Relaxed crystal structures

NaCuHf2Se5 (Cmcm), relaxed in PBE:
{"group": "Cmcm", "cell": {"a": 3.802, "b": 14.108, "c": 16.348}, "sites": [["Na", "4c", 0, 0.0255, 0.25], ["Cu", "4c", 0, 0.3132, 0.25], ["Hf", "8f", 0, 0.2144, 0.5994], ["Se", "4c", 0, 0.7018, 0.25], ["Se", "8f", 0, 0.1584, 0.0582], ["Se", "8f", 0, 0.4151, 0.1307]]}

Cs2CuNbSe4 (Fddd), relaxed in PBE:
{"group": "Fddd", "origin": 2, "cell": {"a": 5.821, "b": 14.979, "c": 26.166}, "sites": [["Cu", "8a", 0.125, 0.125, 0.125], ["Nb", "8b", 0.125, 0.125, 0.625], ["Cs", "16g", 0.125, 0.125, 0.4474], ["Se", "32h", 0.8701, 0.2181, 0.178]]}

CsSm2CuSe4 (Cmcm), relaxed in PBE:
{"group": "Cmcm", "cell": {"a": 4.229, "b": 14.86, "c": 14.677}, "sites": [["Cs", "4c", 0, 0.3927, 0.25], ["Cu", "4c", 0, 0.6654, 0.25], ["Sm", "8f", 0, 0.1341, 0.0621], ["Se", "4c", 0, 0.0778, 0.25], ["Se", "4b", 0, 0.5, 0], ["Se", "8f", 0, 0.2415, 0.6088]]}

Cs2Cu2HfSe4 (P42/mcm), relaxed in PBE:
{"group": "P4_2/mcm", "cell": {"a": 6.015, "c": 14.697}, "sites": [["Hf", "2b", 0, 0, 0.25], ["Cu", "4e", 0, 0.5, 0.25], ["Cs", "4i", 0.2569, 0.2569, 0], ["Se", "8o", 0.2482, 0.2482, 0.3441]]}

BaLaCuSe3 (Cmcm), relaxed in PBE:
{"group": "Cmcm", "cell": {"a": 4.304, "b": 14.086, "c": 11.227}, "sites": [["Ba", "4c", 0, 0.7474, 0.25], ["Cu", "4c", 0, 0.4691, 0.25], ["La", "4a", 0, 0, 0], ["Se", "8f", 0, 0.3627, 0.0744], ["Se", "4c", 0, 0.0709, 0.25]]}

CsCuWSe4 (I-4), relaxed in PBE:
{"group": "I-4", "cell": {"a": 8.909, "c": 5.623}, "sites": [["W", "2a", 0, 0, 0], ["Cu", "2b", 0, 0, 0.5], ["Cs", "2d", 0, 0.5, 0.75], ["Se", "8g", 0.1073, 0.1898, 0.2378]]}
